Sc5As4Se (I4/m)

The starting structure is a guess, made by putting other elements into another crystal's structure, and relaxing or resizing it with learned potentials.

Structure relaxed by r2SCAN in our DFT code. Relaxed separately: PBEsol (our DFT code) and the machine-learned potential PET-OMat-S.

Computing times, on virtual CPUs of a shared AMD EPYC server
Method | k-points | One run
r2SCAN (our DFT code) | 7×7×7 | 90 s on 1 CPU
r2SCAN (VASP) | 7×7×7 | not given
PBEsol (our DFT code) | 7×7×7 | 55 s on 1 CPU
r2SCAN+D3(BJ)-ATM (our DFT code) | 7×7×7 | 45 s on 1 CPU
r2SCAN-L (VASP) | 7×7×7 | not given
HSE06 (our DFT code) | 7×7×7 | 1.7 min on 12 CPUs
PET-OMat-S | n/a | under 1 s on 1 CPU
One run is the wall time to compute the 10-atom cell from scratch, at fixed geometry with those k-points, plus any analysis of its bands, orbitals and charges, which differs between methods.

The density of states is a broadened average over interpolated bands, and can be 20% or more from the value at the Fermi level itself.

The crystal is tetragonal (I4/m). Its primitive cell in POSCAR format:
Sc5As4Se
1.0
-4.3258 4.3258 2.7344
4.3258 -4.3258 2.7344
4.3258 4.3258 -2.7344
Sc As Se
5 4 1
Direct
0 0 0
0.1937 0.3976 0.5913
0.8063 0.6024 0.4087
0.6024 0.1937 0.7961
0.3976 0.8063 0.2039
0.1015 0.7014 0.8029
0.8985 0.2986 0.1971
0.2986 0.1015 0.4001
0.7014 0.8985 0.5999
0.5 0.5 0

Property | r2SCAN | PBEsol | PET-OMat-S
Formation energy (eV/atom) | −1.709 | −1.515 | −1.454
Volume per atom (Å³) | 20.47 | 19.76 | 20.65
Bulk modulus (GPa) | n/a | 93 | 83
Density of states at E_F (states/eV per atom) | 0.21 | 0.22 | n/a
Shear modulus (GPa) | n/a | 61 | 52
Debye temperature from elasticity (K) | n/a | 422 | 396
Highest phonon at Γ (cm⁻¹) | n/a | 258 | 239

It has no band gap in r2SCAN, and the states at the Fermi level are mainly Sc d. It has none in HSE06 either.

At 0 K, PBEsol finds no imaginary vibration at the zone centre.